Relaxed surfaces of CaH2 (Fm-3m)

Miller indices refer to the conventional cell with roughly a = 5.5 Å. A slab's termination, or an adsorbate's site, needn't be the most stable one. Unless it was free, the lattice is the bulk crystal's, which may come from another functional.

A (111) slab (5 Ca and 10 H atoms), relaxed in r2SCAN:
15
Lattice="3.8283 0 0 -1.9142 3.3154 0 0 0 29.0862" pbc="T T F"
H 1.914 1.105 7.497
Ca 0 0 8.307
H 0 2.21 9.095
H 0 0 10.622
Ca 0 2.21 11.413
H 1.914 1.105 12.195
H 0 2.21 13.761
Ca 1.914 1.105 14.543
H 0 0 15.325
H 1.914 1.105 16.892
Ca 0 0 17.673
H 0 2.21 18.464
H 0 0 19.991
Ca 0 2.21 20.779
H 1.914 1.105 21.59

A (110) slab (16 Ca and 32 H atoms), relaxed in r2SCAN:
48
Lattice="3.8283 0 0 0 10.8282 0 0 0 30.3333" pbc="T T F"
H 1.914 4.06 7.517
H 1.914 6.768 7.517
Ca 0 5.414 7.706
H 0 1.498 9.405
H 0 9.33 9.405
Ca 1.914 2.735 9.477
H 0 4.117 9.495
H 0 6.711 9.495
Ca 1.914 8.094 9.477
Ca 0 0 11.22
H 1.914 1.35 11.322
H 1.914 9.478 11.322
H 1.914 4.061 11.362
Ca 0 5.414 11.416
H 1.914 6.767 11.362
H 0 1.344 13.22
H 0 9.484 13.22
Ca 1.914 2.68 13.257
H 0 4.05 13.28
H 0 6.778 13.28
Ca 1.914 8.148 13.257
Ca 0 0 15.135
H 1.914 1.353 15.163
H 1.914 4.061 15.171
Ca 0 5.414 15.198
H 1.914 6.767 15.171
H 1.914 9.475 15.163
H 0 1.364 17.053
Ca 1.914 2.734 17.077
H 0 4.07 17.113
H 0 6.758 17.113
Ca 1.914 8.094 17.077
H 0 9.464 17.053
Ca 0 0 18.917
H 1.914 1.353 18.971
H 1.914 4.064 19.011
H 1.914 6.764 19.011
H 1.914 9.475 18.971
Ca 0 5.414 19.113
H 0 1.297 20.839
H 0 9.531 20.839
Ca 1.914 2.679 20.856
H 0 3.916 20.928
H 0 6.912 20.928
Ca 1.914 8.149 20.856
Ca 0 0 22.628
H 1.914 1.354 22.816
H 1.914 9.474 22.816
